Relaxed structures: Al0.6875Ga0.3125As/In0.125Ga0.875As on GaAs(001)

Each layer is strained to the substrate's lattice, and an alloy is one quasirandom cell.

A superlattice of the two layers (Al18As48Ga26In4), relaxed in r2SCAN:
96
Lattice="7.9917 0 0 0 7.9917 0 0 0 34.2809" pbc="T T T"
Al 0.021 4.016 0.717
Al 0.019 7.969 0.708
Ga 3.978 7.967 0.721
Al 3.977 4.014 0.77
As 6.007 3.998 2.13
As 5.999 7.987 2.116
As 1.985 4.018 2.173
As 1.992 7.967 2.157
Al 5.996 1.995 3.54
Al 5.996 5.994 3.546
Al 1.996 1.995 3.55
Al 1.995 5.995 3.592
As 3.999 1.994 4.959
As 7.989 1.994 4.964
As 4.007 5.996 4.975
As 7.979 5.997 4.979
Al 3.998 0.001 6.386
Al 7.988 0.001 6.384
Ga 3.999 3.993 6.386
Al 7.99 3.993 6.379
As 1.995 0.003 7.788
As 5.995 0.002 7.791
As 1.994 3.991 7.796
As 5.997 3.993 7.799
Al 1.994 1.991 9.207
Ga 5.994 1.992 9.208
Ga 1.995 5.998 9.205
Ga 5.994 5.999 9.207
As 3.994 1.989 10.609
As 7.99 1.996 10.626
As 3.996 6 10.616
As 7.989 5.995 10.632
Ga 3.999 0.003 12.04
Al 7.985 0.004 12.044
Al 4 3.99 12.002
Al 7.985 3.992 12.038
As 2.019 3.984 13.414
As 5.969 3.995 13.435
As 1.996 0.011 13.457
As 5.992 0.003 13.476
Al 2.017 5.975 14.822
Al 2.019 2.018 14.868
Al 5.969 2.018 14.877
Al 5.967 5.976 14.867
As 0.002 2.095 16.232
As 0.018 5.904 16.19
As 3.99 1.999 16.331
As 3.967 5.994 16.289
Ga 0.024 4.02 17.723
Ga 3.975 4.016 17.737
In 0.025 7.977 17.725
Ga 3.969 7.972 17.739
As 6 4.091 19.101
As 1.997 3.999 19.199
As 5.903 7.895 19.184
As 2.085 0.003 19.283
In 5.985 2.019 20.641
Ga 5.98 5.974 20.646
Ga 2.015 2.017 20.662
Ga 2.012 5.979 20.659
As 0.089 1.998 22.147
As 3.999 5.978 22.088
As 7.989 5.992 22.067
As 3.913 2.007 22.169
Ga 0.015 4.011 23.523
Ga 3.984 4.009 23.524
Ga 0.015 7.976 23.524
Ga 3.983 7.973 23.526
As 5.994 0 24.935
As 2.012 4.01 24.935
As 5.982 3.996 24.914
As 1.999 7.98 24.956
Ga 2.014 2.013 26.346
Ga 5.979 2.012 26.346
Ga 2.012 5.982 26.346
Ga 5.976 5.98 26.343
As 0.001 2.087 27.722
As 0.01 5.912 27.701
As 3.996 1.996 27.802
As 3.981 5.996 27.781
Ga 0.021 4.014 29.207
Ga 3.983 4.01 29.21
In 0.022 7.983 29.228
Ga 3.978 7.977 29.22
As 5.998 4.084 30.586
As 2.004 3.996 30.67
As 5.898 7.902 30.683
As 2.095 0.005 30.766
Ga 2.024 2.02 32.142
In 5.981 2.023 32.144
Ga 2.018 5.975 32.132
Ga 5.974 5.97 32.129
As 0.001 5.989 33.537
As 0.101 2 33.634
As 3.995 5.963 33.579
As 3.906 2.021 33.674
